Relaxed surfaces of AlSi8Ti5Ge (I41/a)

Miller indices refer to the conventional cell with roughly a = 8.0 Å, c = 27.2 Å. A slab's termination, or an adsorbate's site, needn't be the most stable one. Unless it was free, the lattice is the bulk crystal's, which may come from another functional.

A (001) slab (4 Al, 4 Ge, 32 Si and 20 Ti atoms), relaxed in RPBE:
60
Lattice="8.088 0 0 0 8.088 0 0 0 26.8265" pbc="T T F"
Ge 4.044 0 7.293
Si 7.305 1.59 7.583
Si 2.454 3.26 7.581
Si 5.634 4.828 7.581
Si 0.783 6.498 7.583
Ti 1.652 0.836 7.936
Ti 4.878 2.396 7.933
Ti 3.21 5.692 7.933
Ti 6.436 7.252 7.936
Ti 0 4.044 7.967
Al 0 0 9.973
Si 5.645 0.81 9.962
Si 3.237 1.603 9.962
Si 0.817 2.441 9.96
Si 6.483 3.225 9.962
Al 4.044 4.044 9.981
Si 1.605 4.863 9.962
Si 7.271 5.647 9.96
Si 4.851 6.485 9.962
Si 2.443 7.278 9.962
Ti 4.044 0 12.006
Ti 7.246 1.636 12.014
Ti 2.419 3.217 12.028
Ti 5.669 4.871 12.028
Ti 0.842 6.452 12.014
Si 1.621 0.81 12.54
Si 6.467 7.278 12.54
Si 4.845 2.451 12.607
Ge 0 4.044 12.576
Si 3.243 5.637 12.607
Si 3.243 1.593 14.22
Si 4.845 6.495 14.22
Ge 0 0 14.25
Si 6.467 3.234 14.287
Si 1.621 4.854 14.287
Ti 5.669 0.827 14.799
Ti 0.842 2.408 14.812
Ti 4.044 4.044 14.821
Ti 7.246 5.68 14.812
Ti 2.419 7.261 14.799
Al 4.044 0 16.846
Si 1.605 0.819 16.865
Si 7.271 1.603 16.866
Si 4.851 2.441 16.864
Si 2.443 3.234 16.864
Al 0 4.044 16.853
Si 5.645 4.854 16.864
Si 3.237 5.647 16.864
Si 0.817 6.485 16.866
Si 6.483 7.269 16.865
Ti 0 0 18.86
Ti 3.21 1.648 18.893
Ti 6.436 3.208 18.89
Ti 1.652 4.88 18.89
Ti 4.878 6.44 18.893
Si 5.634 0.784 19.246
Si 0.783 2.454 19.243
Si 7.305 5.634 19.243
Si 2.454 7.304 19.246
Ge 4.044 4.044 19.533

A (001) slab with N added as an adsorbate (4 Al, 4 Ge, 1 N, 32 Si and 20 Ti atoms), relaxed in RPBE with the first 40 atoms held:
61
Lattice="8.088 0 0 0 8.088 0 0 0 26.8265" pbc="T T F"
Ge 4.044 0 6.043
Si 7.305 1.59 6.333
Si 2.454 3.26 6.331
Si 5.634 4.828 6.331
Si 0.783 6.498 6.333
Ti 1.652 0.836 6.686
Ti 4.878 2.396 6.683
Ti 0 4.044 6.717
Ti 3.21 5.692 6.683
Ti 6.436 7.252 6.686
Al 0 0 8.723
Si 5.645 0.81 8.712
Si 3.237 1.603 8.712
Si 0.817 2.441 8.71
Si 6.483 3.225 8.712
Al 4.044 4.044 8.731
Si 1.605 4.863 8.712
Si 7.271 5.647 8.71
Si 4.851 6.485 8.712
Si 2.443 7.278 8.712
Ti 4.044 0 10.756
Ti 7.246 1.636 10.764
Ti 2.419 3.217 10.778
Ti 5.669 4.871 10.778
Ti 0.842 6.452 10.764
Si 1.621 0.81 11.29
Ge 0 4.044 11.326
Si 6.467 7.278 11.29
Si 4.845 2.451 11.357
Si 3.243 5.637 11.357
Ge 0 0 13
Si 3.243 1.593 12.97
Si 6.467 3.234 13.037
Si 1.621 4.854 13.037
Si 4.845 6.495 12.97
Ti 5.669 0.827 13.549
Ti 2.419 7.261 13.549
Ti 0.842 2.408 13.562
Ti 4.044 4.044 13.571
Ti 7.246 5.68 13.562
Si 1.603 0.821 15.622
Si 7.267 1.607 15.589
Si 4.848 2.435 15.628
Si 2.44 3.223 15.602
Al 0.001 4.048 15.621
Si 5.645 4.846 15.634
Si 3.246 5.642 15.635
Si 0.821 6.49 15.585
Si 6.479 7.262 15.632
Al 4.045 8.082 15.614
Ti 8.067 0.031 17.592
Ti 6.438 3.201 17.642
Ti 1.686 4.831 17.63
Ti 3.191 1.63 17.665
Ti 4.88 6.418 17.679
Si 5.607 0.765 17.98
Si 0.775 2.453 17.982
Ge 4.058 4.014 18.298
Si 7.398 5.676 18.259
Si 2.342 7.249 18.304
N 0.806 6.478 18.834

A (001) slab with N added as an adsorbate (4 Al, 4 Ge, 1 N, 32 Si and 20 Ti atoms), relaxed in RPBE with the first 40 atoms held:
61
Lattice="8.088 0 0 0 8.088 0 0 0 26.8265" pbc="T T F"
Ge 4.044 0 6.043
Si 7.305 1.59 6.333
Si 2.454 3.26 6.331
Si 5.634 4.828 6.331
Si 0.783 6.498 6.333
Ti 1.652 0.836 6.686
Ti 4.878 2.396 6.683
Ti 0 4.044 6.717
Ti 3.21 5.692 6.683
Ti 6.436 7.252 6.686
Al 0 0 8.723
Si 5.645 0.81 8.712
Si 3.237 1.603 8.712
Si 0.817 2.441 8.71
Si 6.483 3.225 8.712
Al 4.044 4.044 8.731
Si 1.605 4.863 8.712
Si 7.271 5.647 8.71
Si 4.851 6.485 8.712
Si 2.443 7.278 8.712
Ti 4.044 0 10.756
Ti 7.246 1.636 10.764
Ti 2.419 3.217 10.778
Ti 5.669 4.871 10.778
Ti 0.842 6.452 10.764
Si 1.621 0.81 11.29
Ge 0 4.044 11.326
Si 6.467 7.278 11.29
Si 4.845 2.451 11.357
Si 3.243 5.637 11.357
Ge 0 0 13
Si 3.243 1.593 12.97
Si 6.467 3.234 13.037
Si 1.621 4.854 13.037
Si 4.845 6.495 12.97
Ti 5.669 0.827 13.549
Ti 2.419 7.261 13.549
Ti 0.842 2.408 13.562
Ti 4.044 4.044 13.571
Ti 7.246 5.68 13.562
Al 4.044 0 15.564
Si 1.6 0.821 15.639
Si 7.268 1.601 15.631
Si 4.846 2.443 15.631
Si 2.444 3.239 15.6
Al 0 4.044 15.619
Si 5.645 4.848 15.6
Si 3.242 5.645 15.631
Si 0.82 6.487 15.631
Si 6.487 7.267 15.639
Ti 0 0 17.638
Ti 3.176 1.671 17.634
Ti 4.912 6.417 17.634
Ti 6.428 3.202 17.653
Ti 1.659 4.886 17.652
Si 0.77 2.455 17.999
Si 7.318 5.633 18
Si 5.557 0.76 18.258
Ge 4.044 4.044 18.28
Si 2.532 7.329 18.256
N 4.045 0 18.845
